Relaxed surfaces of CaCN2Be4 (Amm2)

Miller indices refer to the conventional cell with roughly a = 3.0 Å, b = 3.0 Å, c = 14.4 Å. A slab's termination, or an adsorbate's site, needn't be the most stable one. Unless it was free, the lattice is the bulk crystal's, which may come from another functional.

A (001) slab (16 Be, 4 C, 4 Ca and 8 N atoms), relaxed in r2SCAN with the first 14 atoms held:
32
Lattice="4.3185 0 0 0.0685 4.3179 0 0 0 29.4388" pbc="T T F"
Be 1.097 1.079 11.983
Be 3.29 3.238 11.983
Be 3.256 1.079 12.067
Be 1.131 3.238 12.067
N 2.159 0 12.859
N 0.034 2.159 12.859
Ca 1.097 1.079 14.719
Ca 3.29 3.238 14.719
N 3.256 1.079 16.108
N 1.131 3.238 16.108
Be 0 0 17.056
Be 2.159 0 17.086
Be 0.034 2.159 17.086
Be 2.193 2.159 17.056
Ca 0 0 7.741
N 2.159 0 8.954
N 0.034 2.159 8.954
Be 1.129 1.111 9.819
Be 3.232 1.104 9.838
Be 1.155 3.214 9.838
Be 3.258 3.207 9.819
C 0 0 10.899
C 2.193 2.159 10.923
C 1.1 1.083 18.097
C 3.287 3.235 18.097
Be 0 0 19.129
Be 2.159 0 19.278
Be 0.034 2.159 19.278
Be 2.193 2.159 19.303
N 3.278 1.057 20.046
N 1.109 3.26 20.046
Ca 0 0 21.684

A (010) slab (28 Be, 7 C, 7 Ca and 14 N atoms), relaxed in r2SCAN with the first 24 atoms held:
56
Lattice="3.0293 0 0 0 14.4188 0 0 0 24.2532" pbc="T T F"
Be 1.515 1.159 10.588
N 1.515 5.2 10.588
Be 0 6.147 10.588
Be 0 8.284 10.588
N 1.515 9.16 10.588
Ca 0 11.02 10.588
Be 1.515 13.387 10.588
C 0 14.401 10.588
Be 0 1.075 12.127
N 1.515 1.951 12.127
Ca 0 3.811 12.127
Be 1.515 6.178 12.127
C 0 7.192 12.127
Be 1.515 8.368 12.127
N 1.515 12.409 12.127
Be 0 13.357 12.127
Be 1.515 1.159 13.665
N 1.515 5.2 13.665
Be 0 6.147 13.665
Be 0 8.284 13.665
N 1.515 9.16 13.665
Ca 0 11.02 13.665
Be 1.515 13.387 13.665
C 0 14.401 13.665
Ca 0 10.991 7.386
Be 0 5.927 7.524
N 1.515 9.265 7.547
C 0 14.342 7.525
Be 1.515 0.958 7.605
N 1.515 5.272 7.631
Be 0 8.47 7.662
Be 1.515 13.466 7.664
Ca 0 3.791 8.805
N 1.515 1.876 8.993
Be 1.515 6.203 9.03
C 0 7.272 9.004
N 1.515 12.394 9.013
Be 0 1.064 9.076
Be 1.515 8.364 9.09
Be 0 13.321 9.065
Be 0 1.064 15.178
Be 1.515 6.203 15.223
C 0 7.272 15.249
Be 1.515 8.364 15.163
N 1.515 12.394 15.24
Be 0 13.321 15.188
N 1.515 1.876 15.26
Ca 0 3.791 15.448
Be 1.515 0.958 16.649
N 1.515 5.272 16.622
Be 0 8.47 16.591
Be 1.515 13.466 16.589
Be 0 5.927 16.729
N 1.515 9.265 16.706
C 0 14.342 16.728
Ca 0 10.991 16.868

A (001) slab (8 Be, 2 C, 2 Ca and 4 N atoms), relaxed in r2SCAN with the first 6 atoms held:
16
Lattice="3.0293 0 0 0 3.0777 0 0 0 27.5786" pbc="T T F"
C 0 0 10.891
Be 0 1.539 11.983
Be 1.515 0 12.067
N 1.515 1.539 12.859
Ca 0 1.539 14.719
N 1.515 0 16.108
Ca 0 0 7.514
N 1.515 1.539 8.898
Be 1.515 0 9.89
Be 0 1.539 9.856
Be 0 0 17.093
Be 1.515 1.539 17.097
C 0 1.539 18.062
Be 0 0 19.305
Be 1.515 1.539 19.327
N 1.515 0 19.915

A (013) slab (16 Be, 4 C, 4 Ca and 8 N atoms), relaxed in r2SCAN with the first 16 atoms held:
32
Lattice="3.0293 0 0 0 8.5609 0 0 0 24.2713" pbc="T T F"
Be 0 1.735 10.102
Be 1.515 7.692 10.262
N 1.515 2.473 10.574
C 0 8.546 10.809
N 1.515 6.039 11.031
Be 1.515 0.976 11.443
Be 0 6.837 11.542
Ca 0 4.039 11.578
Be 0 0.075 12.694
Be 1.515 6.032 12.854
N 1.515 0.813 13.166
C 0 6.886 13.401
N 1.515 4.379 13.623
Be 1.515 7.877 14.035
Be 0 5.177 14.133
Ca 0 2.38 14.169
Be 0 3.339 7.596
Be 1.515 0.729 7.848
N 1.515 4.043 7.903
C 0 1.618 8.222
Ca 0 5.803 8.535
N 1.515 7.755 8.522
Be 1.515 2.638 8.845
Be 0 8.467 8.934
Be 0 7.001 15.285
Be 1.515 4.343 15.427
N 1.515 7.704 15.842
C 0 5.229 16.038
N 1.515 2.743 16.292
Be 1.515 6.123 16.433
Be 0 3.519 16.629
Ca 0 0.719 16.826

A (104) slab (20 Be, 5 C, 5 Ca and 10 N atoms), relaxed in r2SCAN with the first 12 atoms held:
40
Lattice="3.0777 0 0 -1.5389 9.4171 0 0 0 25.6711" pbc="T T F"
Be 1.539 9.233 11.008
Be 0 6.645 11.204
Be 1.539 0.813 12.148
Be 1.539 7.556 12.417
N 1.539 2.513 12.698
C 0 0.013 12.82
N 0 6.949 12.927
Ca 0 4.551 12.964
Be 0 1.764 13.327
Be 0 8.594 13.523
Be 1.539 2.762 14.467
Be 0 0.088 14.736
Be 0 6.391 7.673
Be 1.539 3.628 7.929
Ca 0 0.562 8.237
C 1.539 5.544 8.159
N 0 8.053 8.151
N 0 3.038 8.275
Be 1.539 7.329 8.655
Be 0 4.715 8.836
Be 0 8.274 9.858
Be 1.539 5.612 10.102
N 1.539 0.569 10.402
C 1.539 7.481 10.548
Ca 0 2.598 10.586
N 0 5 10.633
N 1.539 4.482 15.087
C 0 1.969 15.159
Ca 0 6.491 15.219
N 0 8.89 15.278
Be 0 3.715 15.677
Be 1.539 1.135 15.829
Be 1.539 4.721 16.858
Be 0 1.947 17.092
N 1.539 6.448 17.495
N 1.539 1.414 17.553
C 0 3.925 17.561
Ca 0 8.462 17.569
Be 0 5.699 17.9
Be 1.539 3.022 17.993
